Relaxed structures: F-43m BAs(110) on Pnma YScO3(001)

3 cells of BAs(110) on 1 of YScO3(001), with [1-1-2] along [100]; the film is strained by −2.4% and −4.7% in the plane and +1.2% along its normal. The learned potential PET-MAD placed the film on the substrate, for up to three pairs of terminations. DFT then relaxed up to 6 Å on each side of the interface, with the rest of the substrate held and the rest of the film rigid, and the same atoms of each slab alone.

The interface (42 As, 42 B, 42 O, 14 Sc and 14 Y atoms), relaxed in r2SCAN+rVV10:
154
Lattice="5.7148 0 0 0 7.8883 0 0 0 56" pbc="T T F"
O 2.092 0.181 7.097
O 2.09 3.762 7.094
O 0.326 5.915 7.363
Y 3.076 1.974 7.834
Sc 0.224 3.983 7.878
Y 2.609 5.918 7.865
Sc 0.224 7.848 7.883
O 5.346 1.972 8.13
O 4.062 4.486 8.95
O 4.067 7.343 8.953
O 1.082 4.363 9.641
O 1.086 7.458 9.64
O 2.532 1.971 9.909
Y 5.357 5.912 10.419
Sc 2.9 3.961 10.585
Sc 2.902 7.87 10.586
Y 0.382 1.973 10.696
O 3.196 5.916 11.287
O 4.611 0.572 11.625
O 4.612 3.376 11.625
O 1.756 0.532 12.258
O 1.756 3.413 12.258
O 0.326 5.916 12.581
Y 3.221 1.972 13.18
Sc 0 0 13.283
Sc 0 3.944 13.283
Y 2.494 5.916 13.386
O 5.389 1.972 13.985
O 3.959 4.476 14.308
O 3.959 7.357 14.308
O 1.102 4.476 14.966
O 1.102 7.357 14.966
O 2.531 1.972 15.289
Y 5.351 5.916 15.889
Sc 2.857 0 15.991
Sc 2.857 3.944 15.991
Y 0.364 1.972 16.094
O 3.183 5.916 16.694
O 4.613 0.532 17.017
O 4.613 3.413 17.017
O 1.756 0.532 17.675
O 1.756 3.413 17.675
O 0.326 5.916 17.998
Y 3.221 1.972 18.597
Sc 0 0 18.7
Sc 0 3.944 18.7
Y 2.494 5.916 18.802
O 5.389 1.972 19.402
O 3.959 4.476 19.725
O 3.959 7.357 19.725
O 1.106 4.486 20.364
O 1.084 7.378 20.394
O 2.536 1.979 20.699
Y 5.338 5.909 21.284
Sc 2.838 3.935 21.365
Sc 2.846 7.879 21.433
Y 0.352 1.913 21.516
O 3.166 5.904 22.072
O 4.602 3.378 22.438
O 4.565 0.52 22.571
O 1.686 0.672 22.982
O 1.762 3.49 23.115
O 0.282 5.863 23.374
Y 3.261 2.013 23.94
Sc 5.665 3.928 24.105
Y 2.476 5.629 24.186
Sc 0.125 7.819 24.19
O 5.478 1.897 24.973
O 3.822 4.169 25.087
O 1.525 7.134 25.382
B 0.368 2.244 26.314
B 4.307 4.8 26.346
As 4.238 6.889 26.335
As 2.333 1.641 26.516
As 0.622 4.314 26.499
B 2.285 7.521 26.533
As 5.165 1.606 28.098
B 5.167 7.482 28.128
B 3.257 2.251 28.206
As 3.359 4.239 28.157
B 1.44 4.873 28.243
As 1.381 6.867 28.228
B 0.409 2.219 29.849
As 2.333 1.608 29.894
As 0.45 4.214 29.893
B 4.258 4.873 29.874
As 4.241 6.869 29.863
B 2.324 7.503 29.904
As 5.2 1.602 31.586
B 3.28 2.232 31.587
As 3.295 4.232 31.586
B 1.375 4.861 31.587
As 1.39 6.861 31.586
B 5.185 7.491 31.587
As 2.343 1.602 33.297
B 0.423 2.232 33.298
As 0.438 4.232 33.297
B 4.232 4.861 33.298
As 4.248 6.861 33.297
B 2.328 7.491 33.298
As 5.2 1.602 35.008
B 3.28 2.232 35.009
As 3.295 4.232 35.008
B 1.375 4.861 35.009
As 1.39 6.861 35.008
B 5.185 7.491 35.009
As 2.343 1.602 36.719
B 0.423 2.232 36.72
As 0.438 4.232 36.719
B 4.232 4.861 36.72
As 4.248 6.861 36.719
B 2.328 7.491 36.72
As 5.2 1.602 38.43
B 3.28 2.232 38.431
As 3.295 4.232 38.43
B 1.375 4.861 38.431
As 1.39 6.861 38.43
B 5.185 7.491 38.431
As 2.343 1.602 40.141
B 0.423 2.232 40.142
As 0.438 4.232 40.141
B 4.232 4.861 40.142
As 4.248 6.861 40.141
B 2.328 7.491 40.142
As 5.2 1.602 41.852
B 3.28 2.232 41.852
As 3.295 4.232 41.852
B 1.375 4.861 41.852
As 1.39 6.861 41.852
B 5.185 7.491 41.852
As 2.343 1.602 43.562
B 0.423 2.232 43.563
As 0.438 4.232 43.562
B 4.232 4.861 43.563
As 4.248 6.861 43.562
B 2.328 7.491 43.563
As 5.201 1.609 45.28
B 3.278 2.234 45.252
As 3.296 4.238 45.28
B 1.373 4.864 45.252
As 1.391 6.867 45.28
B 5.183 7.493 45.252
As 2.34 1.608 46.977
B 0.426 2.237 47.013
As 0.435 4.238 46.977
B 4.236 4.866 47.013
As 4.245 6.867 46.977
B 2.331 7.496 47.013
B 3.519 2.428 48.341
B 1.614 5.058 48.341
B 5.424 7.687 48.341
As 5.289 1.697 48.917
As 3.384 4.327 48.917
As 1.479 6.956 48.917

The strained slab of F-43m BAs(110) alone (42 As and 42 B atoms), relaxed in r2SCAN+rVV10:
84
Lattice="5.7148 0 0 0 7.8883 0 0 0 35.84" pbc="T T F"
As 2.425 1.71 6.561
As 0.52 4.339 6.561
As 4.329 6.969 6.562
B 0.651 2.442 7.14
B 4.461 5.071 7.139
B 2.556 7.701 7.139
As 5.184 1.605 8.509
B 3.27 2.233 8.483
As 3.279 4.234 8.509
B 1.365 4.862 8.483
As 1.375 6.863 8.509
B 5.175 7.492 8.483
As 2.333 1.603 10.204
B 0.412 2.233 10.236
As 0.428 4.232 10.204
B 4.222 4.863 10.236
As 4.238 6.861 10.204
B 2.317 7.492 10.236
As 5.184 1.599 11.929
B 3.264 2.228 11.93
As 3.28 4.228 11.929
B 1.359 4.858 11.93
As 1.375 6.858 11.929
B 5.169 7.487 11.93
As 2.327 1.599 13.64
B 0.407 2.228 13.64
As 0.422 4.228 13.64
B 4.217 4.858 13.64
As 4.232 6.858 13.64
B 2.312 7.487 13.64
As 5.184 1.599 15.35
B 3.264 2.228 15.351
As 3.28 4.228 15.35
B 1.359 4.858 15.351
As 1.375 6.858 15.35
B 5.169 7.487 15.351
As 2.327 1.599 17.061
B 0.407 2.228 17.062
As 0.422 4.228 17.061
B 4.217 4.858 17.062
As 4.232 6.858 17.061
B 2.312 7.487 17.062
As 5.184 1.599 18.772
B 3.264 2.228 18.773
As 3.28 4.228 18.772
B 1.359 4.858 18.773
As 1.375 6.858 18.772
B 5.169 7.487 18.773
As 2.327 1.599 20.483
B 0.407 2.228 20.484
As 0.422 4.228 20.483
B 4.217 4.858 20.484
As 4.232 6.858 20.483
B 2.312 7.487 20.484
As 5.184 1.599 22.194
B 3.264 2.228 22.195
As 3.28 4.228 22.194
B 1.359 4.858 22.195
As 1.375 6.858 22.194
B 5.169 7.487 22.195
As 2.327 1.599 23.905
B 0.407 2.228 23.906
As 0.422 4.228 23.905
B 4.217 4.858 23.906
As 4.232 6.858 23.905
B 2.312 7.487 23.906
As 5.185 1.605 25.622
B 3.262 2.231 25.595
As 3.28 4.235 25.622
B 1.357 4.86 25.595
As 1.375 6.864 25.622
B 5.167 7.49 25.595
As 2.324 1.605 27.32
As 0.419 4.234 27.32
As 4.229 6.864 27.32
B 0.41 2.233 27.355
B 4.22 4.863 27.355
B 2.315 7.492 27.355
B 3.504 2.425 28.684
B 1.599 5.054 28.684
B 5.409 7.684 28.684
As 5.273 1.694 29.26
As 3.368 4.323 29.26
As 1.463 6.953 29.26
